Relaxed structures: Fm-3m PtSn2(110) on F-43m GaN(110)

1 cell of PtSn2(110) on 2 of GaN(110), with [1-10] along [001]; the film is strained by −1.5% and −1.5% in the plane and +2.0% along its normal. The learned potential PET-MAD placed the film on the substrate, for up to three pairs of terminations. DFT then relaxed up to 6 Å on each side of the interface, with the rest of the substrate held and the rest of the film rigid, and the same atoms of each slab alone.

The interface (24 Ga, 24 N, 6 Pt and 12 Sn atoms), relaxed in r2SCAN+rVV10:
66
Lattice="0 4.4965 0 -6.359 0 0 0 0 44.8" pbc="T T F"
N -6.356 3.362 6.573
N -3.177 3.362 6.573
Ga -4.767 2.466 6.801
Ga -1.588 2.466 6.801
Ga -6.357 0.015 8.131
Ga -3.178 0.015 8.131
N -4.768 1.116 8.171
N -1.588 1.116 8.171
Ga -4.768 2.258 9.783
Ga -1.589 2.258 9.783
N -6.358 3.382 9.755
N -3.179 3.382 9.755
Ga -3.179 0 11.348
Ga 0 0 11.348
N -4.769 1.124 11.348
N -1.59 1.124 11.348
Ga -4.769 2.248 12.938
Ga -1.59 2.248 12.938
N -3.179 3.372 12.938
N 0 3.372 12.938
Ga -3.179 0 14.528
Ga 0 0 14.528
N -4.769 1.124 14.528
N -1.59 1.124 14.528
Ga -4.769 2.248 16.118
Ga -1.59 2.248 16.118
N -3.179 3.372 16.118
N 0 3.372 16.118
Ga -3.179 0 17.707
Ga 0 0 17.707
N -4.769 1.124 17.707
N -1.59 1.124 17.707
Ga -4.763 2.249 19.295
Ga -1.596 2.249 19.294
N -3.18 3.377 19.302
N 0 3.365 19.285
Ga 0 0.011 20.846
Ga -3.18 0.005 20.904
N -4.769 1.127 20.877
N -1.591 1.127 20.876
N 0 3.35 22.44
Ga -4.745 2.257 22.482
Ga -1.614 2.257 22.48
N -3.18 3.376 22.494
Ga 0 0.16 23.808
N -4.764 1.101 24.018
N -1.594 1.101 24.014
Ga -3.179 4.443 24.162
Sn -4.78 1.756 26.241
Sn -1.569 1.757 26.231
Pt -3.171 3.959 26.573
Sn -4.729 3.992 28.82
Sn -1.593 3.993 28.812
Pt -6.337 1.739 29.03
Sn -4.766 1.749 31.206
Sn -1.545 1.75 31.209
Pt -3.155 3.998 31.208
Pt -6.334 1.749 33.535
Sn -4.725 3.998 33.536
Sn -1.586 3.997 33.533
Pt -3.155 3.999 35.78
Sn -4.743 1.75 35.87
Sn -1.569 1.75 35.868
Pt -6.338 1.755 38
Sn -4.702 4.004 38.265
Sn -1.617 4.001 38.257

The strained slab of Fm-3m PtSn2(110) alone (6 Pt and 12 Sn atoms), relaxed in r2SCAN+rVV10:
18
Lattice="0 4.4965 0 -6.359 0 0 0 0 25.6" pbc="T T F"
Sn -4.796 1.805 6.897
Sn -1.508 1.805 6.897
Pt -3.152 4.054 7.201
Sn -4.749 4.052 9.291
Sn -1.553 4.053 9.29
Pt -6.331 1.804 9.413
Sn -4.76 1.803 11.634
Sn -1.54 1.804 11.637
Pt -3.149 4.051 11.636
Pt -6.328 1.803 13.963
Sn -4.719 4.052 13.964
Sn -1.581 4.051 13.961
Pt -3.149 4.053 16.208
Sn -4.738 1.804 16.298
Sn -1.564 1.804 16.296
Pt -6.332 1.809 18.428
Sn -4.697 4.058 18.693
Sn -1.612 4.055 18.685
